Orthorhombic AgAuCuNbTe4 from first principles

This crystal was derived from Ag2CuVTe4 (Cmm2; itself a constructed crystal) by replacing 50% of the Ag by Au in an ordered pattern, then replacing V by Nb.

The geometry is from r2SCAN (our DFT code, 500 eV cutoff) under symmetry constraints. Values from the hybrid HSE06 (our DFT code), PBEsol (our DFT code) and the machine-learned potential PET-MAD-S 1.6 follow a separate relaxation.

Computing times, on virtual CPUs of a shared AMD EPYC server
Method | k-points | One run
r2SCAN (our DFT code) | 6×6×6 | 3.6 min on 1 CPU
PBEsol (our DFT code) | 6×6×6 | 2.2 min on 1 CPU
TASK (VASP) | 6×6×6 | not given
r2SCAN+SOC (our DFT code) | 6×6×6 | 3.8 min on 4 CPUs
HSE06 (our DFT code) | 6×6×6 | 1.9 min on 8 CPUs
HISS (our DFT code) | 6×6×6 | 97 s on 8 CPUs
PET-MAD-S 1.6 | n/a | under 1 s on 1 CPU
One run is the wall time to compute the 8-atom cell from scratch, at fixed geometry with those k-points, plus any analysis of its bands, orbitals and charges, which differs between methods.

Spin-orbit coupling is left out of the properties listed below, though the crystal holds Te.

The crystal is orthorhombic (P222). Its primitive cell in POSCAR format:
AgAuCuNbTe4
1.0
4.5251 -4.5251 0
4.3807 4.3807 0
0 0 6.0528
Nb Cu Au Ag Te
1 1 1 1 4
Direct
0 0 0.9974
0 0 0.4974
0 0.5 0.9974
0.5 0 0.9974
0.2392 0.2439 0.2642
0.7608 0.7561 0.2642
0.7608 0.2439 0.7306
0.2392 0.7561 0.7306

Property | r2SCAN | HSE06 | PBEsol | PET-MAD-S 1.6
Band gap (eV) | 0.97 | 1.43 | 0.76 | n/a
Formation energy (eV/atom) | −0.330 | −0.385 | −0.226 | −0.341
Volume per atom (Å³) | 30.00 | 30.75 | 28.46 | 30.01
Bulk modulus (GPa) | n/a | n/a | 30 | 27
Harmonic-mean electron mass (m_e) | 0.879 | 0.857 | 0.847 | n/a
Harmonic-mean hole mass (m_e) | 0.43 | 0.45 | 0.37 | n/a
Shear modulus (GPa) | n/a | n/a | 17 | 15
Debye temperature from elasticity (K) | n/a | n/a | 168 | 157
Highest TO phonon at Γ (cm⁻¹) | 244 | 250 | 244 | 240

In r2SCAN the gap is indirect; the valence edge is mainly Te p; the conduction edge is mainly Nb d and Te p.

At 0 K, r2SCAN finds no imaginary vibration at the zone centre.